Relaxed structures from a DFT study of a Si dangling bond (backed by three Si) near the interface of HfO2/SiO2 on Si(001) (model 2)

They can include metastable forms and reference structures, such as a clean host or a free molecule. Learned potentials proposed many of the starting structures, and made any amorphous part.

A reaction's end (H5Hf33O130Si122, net moment 1 μB), relaxed in r2SCAN:
290
Lattice="10.8885 0 0 0 10.8885 0 -0.2638 -0.329 39.0348" pbc="T T T"
O 7.949 7.982 0.184
O 2.741 8.063 0.241
O 2.661 2.571 0.34
Si 9.021 9.172 0.545
Si 7.351 1.624 0.625
Si 1.65 6.887 0.578
Si 1.57 1.42 0.724
Si 8.969 3.435 0.707
Si 6.836 6.877 0.666
Si 3.843 9.185 0.725
Si 3.742 3.708 0.783
Si 10.775 8.018 1.72
Si 5.46 2.52 1.841
Si 10.767 2.529 1.946
Si 8.024 5.234 1.897
Si 2.668 10.723 2.026
Si 8.09 10.755 2.029
Si 2.616 5.309 2.054
Si 5.365 8.029 2.068
Si 9.459 6.635 3.188
Si 1.215 9.334 3.25
Si 4.088 1.201 3.3
Si 1.203 3.939 3.331
Si 6.69 3.913 3.312
Si 9.514 1.145 3.378
Si 4.018 6.626 3.391
Si 6.695 9.431 3.388
Si 2.659 2.572 4.624
Si 8.11 8 4.618
Si 8.093 2.55 4.652
Si 5.361 5.248 4.718
Si 10.758 5.31 4.669
Si 2.6 8.005 4.652
Si 10.838 10.673 4.716
Si 5.344 10.752 4.753
Si 1.322 1.189 6.01
Si 9.424 3.924 6.03
Si 1.261 6.645 6.027
Si 6.744 6.642 6.01
Si 9.444 9.335 6.049
Si 3.957 9.358 6.043
Si 6.738 1.22 6.056
Si 3.983 3.909 6.06
Si 5.376 2.569 7.415
Si 10.824 2.552 7.355
Si 2.622 5.291 7.396
Si 8.075 5.285 7.395
Si 5.351 7.988 7.368
Si 10.807 7.987 7.41
Si 2.632 10.726 7.415
Si 8.081 10.72 7.396
Si 4.016 1.191 8.748
Si 9.455 1.205 8.736
Si 1.27 3.917 8.744
Si 6.712 9.341 8.739
Si 6.728 3.944 8.784
Si 3.99 6.647 8.766
Si 9.438 6.63 8.759
Si 1.266 9.358 8.773
Si 2.66 2.567 10.081
Si 8.136 2.594 10.12
Si 5.352 5.295 10.139
Si 10.782 5.261 10.111
Si 2.638 8.015 10.148
Si 8.075 7.988 10.112
Si 5.362 10.704 10.093
Si 10.757 10.696 10.109
Si 1.265 1.193 11.37
Si 6.761 1.18 11.39
Si 4.012 3.905 11.484
Si 1.228 6.629 11.461
Si 6.73 6.647 11.504
Si 9.398 9.341 11.512
Si 4.019 9.383 11.51
Si 9.471 3.949 11.563
Si 2.587 -0.108 12.77
Si 0.02 2.527 12.814
Si 5.441 2.504 12.767
Si 2.603 5.279 12.793
Si 8.035 10.748 12.842
Si 8.049 5.301 12.934
Si 10.74 7.95 12.869
Si 5.421 8.045 12.876
Si 9.49 1.189 14.121
Si 3.967 1.262 14.103
Si 4.004 6.634 14.101
Si 1.26 9.368 14.104
Si 6.723 3.821 14.249
Si 1.369 3.862 14.238
Si 6.665 9.493 14.33
Si 9.342 6.697 14.375
Si 4.957 4.907 15.331
Si 3.385 3.128 15.44
Si 10.538 4.935 15.395
Si 2.808 8.177 15.376
Si 10.65 10.547 15.449
Si 8.372 2.661 15.548
Si 4.874 10.553 15.556
Si 8.277 8.475 15.708
O 9.428 3.853 15.914
O 3.871 9.303 15.918
O 9.529 9.481 16.031
H 0.412 0.299 16.626
O 0.441 5.338 16.741
H 5.26 5.258 16.749
O 2.087 7.468 16.652
O 8.041 1.892 16.949
O 5.048 0.411 17.007
O 3.786 2.722 17.011
O 7.551 8.338 17.19
Si 1.186 6.483 17.541
Si 4.641 1.696 17.926
H 8.203 5.537 17.93
O 0.019 7.368 18.22
Si 7.599 1.468 18.453
O 7.553 10.72 18.526
O 6.078 2.082 18.616
O 2.132 5.647 18.564
Si 7.575 9.107 18.627
O 3.885 7.459 19.112
O 3.585 1.502 19.17
O 8.9 8.625 19.433
O 4.189 9.982 19.44
O 6.335 8.526 19.529
O 8.644 2.042 19.557
Si 10.345 7.91 19.621
Si 3.069 6.204 19.739
Si 4.763 8.556 19.912
Si 3.636 0.345 20.269
O 4.178 5.181 20.276
O 0.578 8.785 20.319
O 10.467 3.817 20.586
O 9.961 6.604 20.575
Si 9.646 2.41 20.817
O 6.786 5.804 20.792
O 2.021 6.583 20.946
O 2.224 -0.111 20.972
O 10.728 1.161 21.004
Si 5.418 5.124 21.313
O 4.572 0.709 21.521
O 4.267 8.383 21.466
O 5.568 3.572 21.698
Hf 8.264 6.716 21.718
O 6.981 10.483 21.727
Hf 0.252 5.258 21.84
Hf 1.95 8.528 21.758
Si 1.009 0.56 21.938
O 8.776 2.46 22.195
O 9.119 8.653 22.237
Si 5.699 0.239 22.536
O 6.837 7.978 22.665
Si 7.722 9.378 22.673
O 0.668 10.036 22.716
O 9.203 5.457 22.834
O 5.083 5.775 22.822
O 1.659 1.604 22.939
O 0.571 7.382 23.003
O 0.006 3.733 23.084
O 2.049 5.043 23.149
O 6.104 1.508 23.474
Hf 5.412 3.529 23.638
Hf 4.929 7.732 23.645
O 2.926 8.218 23.563
O 5.41 10.006 23.708
Hf 9.125 3.343 23.936
Hf 1.633 3.212 24.141
Hf 10.366 8.889 24.064
O 8.175 10.091 24.056
O 3.69 2.786 24.324
O 7.207 4.001 24.288
Hf 1.96 6.582 24.496
O 8.949 7.749 25.009
Hf 6.706 0.378 25.236
O -0.113 2.427 25.224
O 3.824 6.543 25.191
O 8.277 1.868 25.278
O 6.155 7.506 25.306
O 0.65 5.24 25.368
O 0.096 10.277 25.44
O 0.659 7.847 25.648
O 5.22 4.341 25.874
O 9.105 4.491 25.934
Hf 9.97 6.352 26.141
O 5.844 1.927 26.162
O 2.065 3.36 26.159
Hf 9.818 0.844 26.295
Hf 3.921 2.681 26.434
Hf 7.181 3.588 26.407
Hf 7.484 8.548 26.494
O 5.732 10.011 26.456
O 8.23 10.472 26.545
Hf 5.169 6.257 26.763
Hf 0.238 3.72 27.038
O 3.313 0.884 27.197
Hf 1.229 9.458 27.176
O 3.103 8.72 27.291
O 6.856 5.224 27.537
O 8.949 7.537 27.512
O 9.733 2.338 27.691
O 0.056 0.059 27.901
O -0.151 5.567 27.883
O 6.231 7.75 27.875
Hf 4.521 10.065 28.146
O 3.818 6.104 28.243
O 7.25 2.786 28.311
O 3.859 3.377 28.342
O 1.121 2.695 28.528
O 0.754 8.062 28.513
O 6.465 10.063 29.104
Hf 2.834 1.717 29.155
Hf 2.73 7.61 29.245
O 2.361 10.221 29.184
Hf 9.927 7.124 29.313
O 4.642 0.824 29.376
Hf 10.483 1.378 29.453
Hf 7.169 4.48 29.53
O 8.609 0.716 29.618
Hf 6.614 1.255 29.565
O 4.418 8.565 29.673
O 8.88 5.43 29.75
Hf 6.369 8.073 29.931
Hf 4.106 4.657 30.004
O 5.902 5.981 29.999
O 8.512 8.374 30.11
O 5.669 3.156 30.269
O 1.427 1.235 30.52
O 2.691 5.952 30.507
O 2.904 3.164 30.824
O 10.489 10.412 30.793
O 10.464 2.841 31.045
O -0.164 6.442 31.017
O 1.863 8.203 31.053
Hf 1.623 10.173 31.181
Hf 8.511 10.277 31.237
O 7.849 3.801 31.38
O 7.029 1.089 31.502
Hf 9.696 4.714 31.578
O 6.746 9.202 31.683
Hf 1.361 2.699 32.029
O 3.374 10.406 32.045
O 4.932 4.687 32.145
Hf 1.56 6.518 32.245
Hf 6.156 2.843 32.325
O 0.808 4.574 32.483
O 5.415 7.377 32.55
O 1.109 0.707 32.915
O 4.733 1.577 32.926
Si 4.755 5.978 33.14
Si 6.177 8.705 33.127
O 8.852 10.323 33.211
Si 4.188 0.114 33.295
O 9.007 5.391 33.284
O 3.196 6.251 33.35
O 0.592 7.609 33.581
O 5.263 9.872 33.769
O 6.603 3.327 34.178
O 7.403 8.407 34.152
Si 1.656 0.9 34.426
O 1.583 2.6 34.376
O 5.625 5.761 34.475
O 3.142 0.323 34.56
Si 8.548 9.518 34.583
Si 9.252 5.151 34.851
O 10.193 3.813 34.996
Si 0.05 7.647 35.086
Si 6.417 4.547 35.197
O 9.915 8.9 35.217
Si 0.804 3.562 35.52
O 10.058 6.361 35.521
O 0.741 0.387 35.641
O 1.642 4.897 35.744
O 7.888 4.997 35.695
O 7.897 10.383 35.81
O 1.347 7.547 36.095
O 5.499 4.252 36.493
Si 1.941 6.166 36.729
O 0.734 2.66 36.86
O 3.558 6.179 36.914
Si 0.222 1.124 36.999
O 9.51 1.082 37.092
Si 8.341 -0.029 37.285
Si 4.69 5.18 37.535
O 7.111 0.667 38.106
O 1.158 5.876 38.137
O 8.987 9.639 38.164
O 0.846 0.447 38.32
H 9.082 3.496 38.358
O 5.759 6.055 38.377
O 3.93 4.111 38.455
H 4.21 9.451 38.553

A reaction's end (H5Hf33O130Si122, net moment 1 μB), relaxed in r2SCAN:
290
Lattice="10.8885 0 0 0 10.8885 0 -0.2638 -0.329 39.0348" pbc="T T T"
O 7.947 7.963 0.191
O 2.662 2.554 0.345
O 2.738 8.043 0.25
Si 7.348 1.606 0.635
Si 1.645 6.87 0.587
Si 9.018 9.155 0.551
Si 1.57 1.401 0.725
Si 8.966 3.415 0.717
Si 6.834 6.858 0.674
Si 3.842 9.164 0.733
Si 3.743 3.692 0.789
Si 10.771 7.999 1.73
Si 5.457 2.501 1.852
Si 8.021 5.214 1.905
Si 10.765 2.506 1.951
Si 2.664 10.702 2.029
Si 8.087 10.735 2.038
Si 2.614 5.289 2.062
Si 5.362 8.008 2.078
Si 9.456 6.612 3.197
Si 4.084 1.177 3.306
Si 1.201 3.915 3.336
Si 6.689 3.893 3.322
Si 1.214 9.313 3.258
Si 9.514 1.123 3.387
Si 4.018 6.604 3.401
Si 6.693 9.408 3.397
Si 2.654 2.545 4.63
Si 8.106 7.975 4.627
Si 8.091 2.527 4.661
Si 5.36 5.228 4.731
Si 10.755 5.284 4.677
Si 2.598 7.982 4.662
Si 10.836 10.65 4.725
Si 5.339 10.727 4.76
Si 1.319 1.165 6.024
Si 9.421 3.899 6.043
Si 1.258 6.618 6.034
Si 6.745 6.619 6.028
Si 6.734 1.194 6.063
Si 3.979 3.88 6.062
Si 3.956 9.333 6.055
Si 9.441 9.309 6.055
Si 5.37 2.544 7.42
Si 10.817 2.525 7.37
Si 2.618 5.257 7.398
Si 8.077 5.259 7.415
Si 5.349 7.964 7.387
Si 10.801 7.958 7.415
Si 2.63 10.699 7.428
Si 8.075 10.69 7.401
Si 9.442 1.174 8.743
Si 4.016 1.167 8.758
Si 1.268 3.89 8.756
Si 6.72 3.915 8.793
Si 3.989 6.604 8.769
Si 9.444 6.604 8.78
Si 1.262 9.324 8.778
Si 6.713 9.32 8.759
Si 2.659 2.54 10.092
Si 8.12 2.562 10.13
Si 10.797 5.238 10.134
Si 2.634 7.967 10.14
Si 8.07 7.955 10.131
Si 5.368 10.694 10.113
Si 10.746 10.661 10.108
Si 5.346 5.259 10.158
Si 1.256 1.158 11.362
Si 6.747 1.179 11.439
Si 4.003 3.872 11.512
Si 1.255 6.594 11.499
Si 6.723 6.61 11.525
Si 4.021 9.331 11.481
Si 9.396 9.311 11.524
Si 9.461 3.921 11.556
Si 2.561 10.69 12.72
Si -0.002 2.489 12.796
Si 5.397 2.488 12.837
Si 2.63 5.236 12.855
Si 8.042 5.25 12.95
Si 10.739 7.91 12.879
Si 5.4 8.013 12.882
Si 8.031 10.719 12.855
Si 3.936 1.115 14.065
Si 9.494 1.16 14.125
Si 1.264 9.324 14.11
Si 1.328 3.822 14.23
Si 4.032 6.592 14.166
Si 6.7 3.796 14.316
Si 6.673 9.444 14.333
Si 9.342 6.665 14.38
Si 3.26 2.912 15.347
Si 10.528 4.91 15.41
Si 2.816 8.15 15.397
Si 10.667 10.526 15.447
Si 5.536 5.432 15.532
Si 8.384 2.634 15.552
Si 4.889 10.49 15.555
Si 8.294 8.448 15.717
O 9.417 3.839 15.941
H 6.596 6.433 15.854
O 3.884 9.26 15.968
O 9.545 9.462 16.025
H 0.431 0.275 16.624
O 0.45 5.314 16.744
O 2.062 7.465 16.666
H 4.974 5.029 16.844
O 8.08 1.844 16.946
O 3.865 2.756 16.891
O 5.074 0.415 16.969
O 7.581 8.354 17.21
Si 1.17 6.471 17.551
Si 4.673 1.717 17.861
O -0.011 7.344 18.222
Si 7.613 1.472 18.453
O 6.095 2.11 18.569
O 2.123 5.649 18.579
Si 7.579 9.117 18.643
O 7.548 10.729 18.56
O 3.599 1.532 19.094
O 3.865 7.487 19.098
O 4.19 10.012 19.402
O 6.324 8.536 19.525
O 8.897 8.633 19.461
O 8.644 2.065 19.558
Si 10.347 7.919 19.624
Si 3.07 6.224 19.737
Si 4.75 8.585 19.89
Si 3.643 0.388 20.217
O 4.197 5.217 20.264
O 0.595 8.796 20.297
O 10.468 3.842 20.583
O 9.969 6.623 20.592
Si 9.646 2.435 20.816
O 6.805 5.823 20.797
O 2.231 -0.059 20.931
O 10.729 1.187 21.002
O 2.029 6.598 20.952
Si 5.429 5.155 21.309
O 4.25 8.424 21.445
O 4.589 0.747 21.468
O 5.566 3.602 21.695
Hf 8.273 6.739 21.732
Hf 1.964 8.551 21.745
O 6.986 10.511 21.716
Hf 0.26 5.276 21.842
Si 1.023 0.588 21.919
O 8.773 2.486 22.192
O 9.125 8.685 22.243
Si 5.693 0.268 22.509
O 6.838 8.008 22.656
Si 7.722 9.408 22.667
O 0.691 10.059 22.695
O 9.212 5.478 22.848
O 5.087 5.811 22.813
O 1.672 1.626 22.928
O 0.579 7.405 22.998
O 0.01 3.745 23.076
O 2.053 5.06 23.149
O 6.094 1.532 23.457
Hf 5.412 3.551 23.634
Hf 4.933 7.762 23.64
O 2.93 8.238 23.554
O 5.393 10.034 23.68
Hf 9.128 3.368 23.932
Hf 1.635 3.23 24.137
Hf 10.381 8.912 24.054
O 8.157 10.118 24.055
O 3.691 2.809 24.322
O 7.206 4.025 24.283
Hf 1.965 6.603 24.491
O 8.959 7.779 24.999
Hf 6.699 0.404 25.221
O -0.113 2.449 25.221
O 3.827 6.571 25.187
O 8.276 1.891 25.27
O 6.159 7.532 25.296
O 0.65 5.263 25.361
O 0.098 10.302 25.43
O 0.665 7.871 25.642
O 5.219 4.367 25.87
O 9.104 4.514 25.93
O 5.842 1.955 26.148
Hf 9.972 6.375 26.132
O 2.064 3.384 26.156
Hf 9.815 0.866 26.289
Hf 3.921 2.707 26.432
Hf 7.18 3.612 26.401
O 5.728 10.036 26.442
Hf 7.489 8.575 26.482
O 8.226 10.5 26.54
Hf 5.171 6.283 26.758
Hf 0.237 3.741 27.033
O 3.315 0.91 27.195
Hf 1.23 9.478 27.173
O 3.105 8.742 27.284
O 6.856 5.247 27.533
O 8.952 7.56 27.503
O 9.732 2.358 27.686
O 0.054 0.078 27.894
O -0.15 5.59 27.875
O 6.235 7.776 27.863
Hf 4.521 10.088 28.138
O 3.822 6.129 28.239
O 7.247 2.805 28.304
O 3.859 3.402 28.34
O 1.12 2.716 28.524
O 0.755 8.08 28.508
O 6.466 10.086 29.093
Hf 2.836 1.742 29.152
Hf 2.732 7.634 29.243
O 2.359 10.235 29.177
Hf 9.928 7.142 29.306
O 4.642 0.844 29.373
Hf 10.483 1.396 29.448
Hf 7.17 4.499 29.525
O 8.609 0.737 29.618
Hf 6.615 1.274 29.56
O 8.882 5.447 29.744
O 4.422 8.588 29.666
Hf 6.374 8.095 29.919
Hf 4.107 4.681 30.003
O 5.905 6.004 29.994
O 8.515 8.396 30.101
O 5.669 3.176 30.264
O 1.429 1.254 30.515
O 2.692 5.974 30.502
O 2.904 3.186 30.82
O 10.49 10.432 30.79
O 10.465 2.858 31.042
O -0.166 6.461 31.014
O 1.862 8.221 31.052
Hf 1.624 10.192 31.176
Hf 8.512 10.295 31.237
O 7.849 3.817 31.373
O 7.027 1.105 31.5
Hf 9.696 4.73 31.574
O 6.748 9.212 31.677
Hf 1.362 2.716 32.027
O 3.376 10.421 32.04
O 4.934 4.707 32.141
Hf 1.559 6.535 32.241
Hf 6.155 2.86 32.32
O 0.806 4.59 32.479
O 5.406 7.395 32.556
O 1.109 0.719 32.908
O 4.727 1.597 32.918
Si 4.752 5.994 33.141
Si 6.176 8.721 33.123
O 8.852 10.333 33.212
Si 4.189 0.132 33.289
O 9.006 5.398 33.283
O 3.191 6.259 33.349
O 0.595 7.616 33.587
O 5.27 9.895 33.762
O 7.402 8.416 34.147
O 6.602 3.34 34.172
Si 1.654 0.909 34.421
O 1.576 2.608 34.374
O 5.618 5.771 34.477
O 3.142 0.336 34.554
Si 8.548 9.524 34.583
Si 9.247 5.157 34.851
O 10.185 3.817 34.998
Si 0.05 7.65 35.091
Si 6.412 4.555 35.196
O 9.915 8.904 35.217
Si 0.796 3.563 35.522
O 10.055 6.366 35.522
O 0.74 0.39 35.634
O 1.635 4.898 35.748
O 7.883 5.006 35.694
O 7.895 10.38 35.815
O 1.343 7.545 36.104
O 5.493 4.251 36.489
Si 1.934 6.162 36.738
O 0.727 2.658 36.86
O 3.551 6.169 36.927
Si 0.223 1.118 36.998
O 9.512 1.069 37.1
Si 8.341 -0.041 37.293
Si 4.685 5.169 37.541
O 7.111 0.652 38.116
O 1.149 5.865 38.144
O 8.984 9.623 38.169
O 0.852 0.438 38.315
H 9.076 3.476 38.366
O 5.756 6.04 38.385
O 3.933 4.092 38.459
H 4.21 9.428 38.561

A reaction's end (H5Hf33O130Si122, net moment 1 μB), relaxed in r2SCAN:
290
Lattice="10.8885 0 0 0 10.8885 0 -0.2638 -0.329 39.0348" pbc="T T T"
O 7.95 7.981 0.183
O 2.742 8.061 0.241
O 2.663 2.569 0.339
Si 9.021 9.171 0.544
Si 7.351 1.623 0.625
Si 1.651 6.886 0.578
Si 1.571 1.418 0.723
Si 8.97 3.433 0.707
Si 6.837 6.875 0.665
Si 3.844 9.183 0.724
Si 3.743 3.707 0.783
Si 10.776 8.017 1.719
Si 5.46 2.518 1.841
Si 10.768 2.527 1.945
Si 8.025 5.232 1.896
Si 2.669 10.721 2.024
Si 8.091 10.754 2.028
Si 2.616 5.307 2.054
Si 5.366 8.027 2.068
Si 9.46 6.633 3.187
Si 1.217 9.332 3.248
Si 4.089 1.199 3.299
Si 1.204 3.937 3.33
Si 6.692 3.911 3.31
Si 9.516 1.143 3.377
Si 4.02 6.624 3.39
Si 6.697 9.429 3.387
Si 2.66 2.569 4.622
Si 8.111 7.997 4.617
Si 8.095 2.548 4.65
Si 5.362 5.246 4.716
Si 10.76 5.308 4.668
Si 2.601 8.003 4.65
Si 10.84 10.671 4.714
Si 5.345 10.749 4.752
Si 1.324 1.186 6.009
Si 9.426 3.921 6.029
Si 1.263 6.642 6.026
Si 6.745 6.638 6.008
Si 9.445 9.332 6.047
Si 3.959 9.356 6.042
Si 6.74 1.218 6.055
Si 3.985 3.906 6.058
Si 10.826 2.549 7.354
Si 5.378 2.567 7.413
Si 2.623 5.288 7.394
Si 8.077 5.281 7.394
Si 5.352 7.983 7.366
Si 10.809 7.984 7.408
Si 2.634 10.723 7.414
Si 8.083 10.718 7.394
Si 4.017 1.189 8.745
Si 9.457 1.202 8.735
Si 1.273 3.913 8.742
Si 6.714 9.337 8.735
Si 6.73 3.94 8.783
Si 3.992 6.642 8.765
Si 9.44 6.626 8.756
Si 1.268 9.355 8.772
Si 2.664 2.566 10.081
Si 8.137 2.589 10.12
Si 5.354 5.291 10.138
Si 10.784 5.257 10.107
Si 2.639 8.009 10.146
Si 8.078 7.985 10.109
Si 5.364 10.7 10.087
Si 10.76 10.694 10.108
Si 1.268 1.191 11.368
Si 6.763 1.173 11.388
Si 4.018 3.901 11.487
Si 1.227 6.626 11.459
Si 6.733 6.643 11.5
Si 9.4 9.337 11.51
Si 4.02 9.38 11.504
Si 9.475 3.944 11.56
Si 0.023 2.525 12.815
Si 5.441 2.495 12.769
Si 2.607 5.272 12.794
Si 8.037 10.742 12.839
Si 2.589 10.775 12.764
Si 8.056 5.302 12.929
Si 10.741 7.946 12.867
Si 5.43 8.049 12.869
Si 9.493 1.183 14.117
Si 3.965 1.25 14.102
Si 4.002 6.651 14.088
Si 1.26 9.368 14.101
Si 6.739 3.815 14.24
Si 1.374 3.86 14.24
Si 6.668 9.492 14.331
Si 9.346 6.695 14.374
Si 4.934 4.879 15.232
Si 3.386 3.12 15.429
Si 10.543 4.933 15.392
Si 2.804 8.182 15.378
Si 10.652 10.545 15.448
Si 8.382 2.654 15.547
Si 4.875 10.548 15.557
Si 8.281 8.472 15.709
O 9.44 3.843 15.906
O 3.871 9.3 15.926
O 9.533 9.478 16.03
H 0.415 0.298 16.623
O 2.081 7.463 16.646
O 0.43 5.338 16.747
O 8.047 1.89 16.948
O 5.053 0.411 17.005
O 3.793 2.724 17.001
O 7.554 8.337 17.191
Si 1.182 6.483 17.543
Si 4.645 1.699 17.92
H 8.495 5.132 18.107
O 0.019 7.37 18.223
H 7.831 5.426 18.269
Si 7.601 1.469 18.453
O 7.555 10.72 18.526
O 6.081 2.084 18.612
O 2.13 5.649 18.564
Si 7.575 9.108 18.626
O 3.881 7.465 19.11
O 3.587 1.507 19.165
O 8.897 8.625 19.436
O 4.189 9.988 19.438
O 6.332 8.528 19.526
O 8.646 2.044 19.557
Si 10.344 7.914 19.624
Si 3.067 6.209 19.739
Si 4.761 8.561 19.911
Si 3.637 0.352 20.266
O 4.177 5.189 20.279
O 0.577 8.791 20.32
O 10.465 3.823 20.585
O 9.962 6.609 20.58
Si 9.646 2.415 20.817
O 6.781 5.815 20.802
O 2.018 6.588 20.947
O 2.224 -0.103 20.97
O 10.729 1.167 21.006
Si 5.414 5.132 21.319
O 4.573 0.716 21.518
O 4.266 8.388 21.465
O 5.565 3.58 21.701
Hf 8.265 6.721 21.724
O 6.981 10.487 21.727
Hf 0.252 5.262 21.841
Hf 1.95 8.533 21.758
Si 1.01 0.566 21.938
O 8.774 2.466 22.195
O 9.119 8.659 22.239
Si 5.698 0.245 22.535
O 6.836 7.984 22.668
Si 7.721 9.385 22.674
O 0.67 10.042 22.716
O 9.204 5.461 22.839
O 5.078 5.781 22.827
O 1.661 1.609 22.939
O 0.571 7.388 23.004
O 0.006 3.735 23.082
O 2.048 5.048 23.15
O 6.104 1.514 23.473
Hf 5.412 3.533 23.64
Hf 4.928 7.738 23.647
O 2.926 8.224 23.563
O 5.408 10.013 23.707
Hf 9.125 3.349 23.936
Hf 1.633 3.217 24.141
Hf 10.366 8.895 24.065
O 8.174 10.099 24.056
O 3.689 2.79 24.325
O 7.207 4.007 24.289
Hf 1.959 6.587 24.496
O 8.949 7.755 25.009
Hf 6.705 0.383 25.235
O -0.114 2.432 25.225
O 3.822 6.55 25.194
O 8.277 1.873 25.278
O 6.154 7.512 25.308
O 0.648 5.246 25.368
O 0.096 10.283 25.441
O 0.658 7.853 25.649
O 5.219 4.346 25.875
O 9.104 4.496 25.935
Hf 9.969 6.357 26.14
O 5.843 1.933 26.161
O 2.064 3.367 26.16
Hf 9.817 0.849 26.295
Hf 3.92 2.686 26.435
Hf 7.18 3.594 26.407
Hf 7.483 8.554 26.495
O 5.731 10.016 26.456
O 8.229 10.478 26.545
Hf 5.168 6.262 26.764
Hf 0.237 3.726 27.038
O 3.312 0.889 27.198
Hf 1.228 9.463 27.177
O 3.103 8.724 27.292
O 6.855 5.229 27.538
O 8.949 7.541 27.513
O 9.732 2.343 27.691
O 0.055 0.064 27.901
O -0.151 5.573 27.883
O 6.23 7.755 27.876
Hf 4.521 10.069 28.147
O 3.818 6.108 28.244
O 7.249 2.79 28.311
O 3.859 3.382 28.343
O 1.12 2.7 28.529
O 0.753 8.067 28.514
O 6.465 10.068 29.104
Hf 2.833 1.721 29.155
Hf 2.729 7.614 29.246
O 2.361 10.226 29.184
Hf 9.927 7.128 29.313
O 4.642 0.829 29.375
Hf 10.482 1.383 29.453
Hf 7.169 4.484 29.531
O 8.608 0.72 29.619
Hf 6.613 1.259 29.565
O 4.418 8.569 29.674
O 8.88 5.434 29.75
Hf 6.369 8.077 29.932
Hf 4.105 4.661 30.005
O 5.901 5.985 30
O 8.512 8.378 30.111
O 5.669 3.16 30.269
O 1.426 1.24 30.52
O 2.691 5.956 30.507
O 2.904 3.168 30.824
O 10.489 10.416 30.793
O 10.463 2.845 31.046
O -0.164 6.446 31.018
O 1.863 8.207 31.054
Hf 1.622 10.177 31.181
Hf 8.511 10.281 31.237
O 7.848 3.805 31.381
O 7.029 1.093 31.503
Hf 9.696 4.718 31.578
O 6.745 9.206 31.683
Hf 1.361 2.703 32.03
O 3.374 10.41 32.045
O 4.931 4.691 32.146
Hf 1.56 6.522 32.245
Hf 6.156 2.846 32.325
O 0.807 4.578 32.483
O 5.415 7.38 32.55
O 1.108 0.709 32.914
O 4.733 1.58 32.927
Si 4.755 5.982 33.141
Si 6.176 8.709 33.127
O 8.852 10.326 33.211
Si 4.188 0.118 33.295
O 9.007 5.394 33.285
O 3.196 6.255 33.351
O 0.592 7.612 33.582
O 5.263 9.875 33.77
O 6.605 3.331 34.177
O 7.403 8.409 34.152
Si 1.655 0.902 34.426
O 1.582 2.602 34.375
O 5.625 5.765 34.475
O 3.141 0.326 34.56
Si 8.548 9.521 34.583
Si 9.251 5.154 34.852
O 10.192 3.815 34.997
Si 0.05 7.649 35.087
Si 6.417 4.55 35.197
O 9.915 8.902 35.218
Si 0.803 3.563 35.52
O 10.058 6.364 35.522
O 0.74 0.389 35.64
O 1.641 4.899 35.743
O 7.888 5 35.696
O 7.896 10.385 35.809
O 1.347 7.548 36.096
O 5.498 4.253 36.492
Si 1.94 6.167 36.73
O 0.734 2.662 36.86
O 3.558 6.179 36.915
Si 0.222 1.125 36.999
O 9.51 1.083 37.093
Si 8.341 -0.029 37.285
Si 4.689 5.18 37.535
O 7.11 0.666 38.107
O 1.157 5.875 38.137
O 8.987 9.639 38.163
O 0.846 0.447 38.319
H 9.082 3.494 38.357
O 5.759 6.054 38.377
O 3.931 4.11 38.455
H 4.211 9.448 38.552
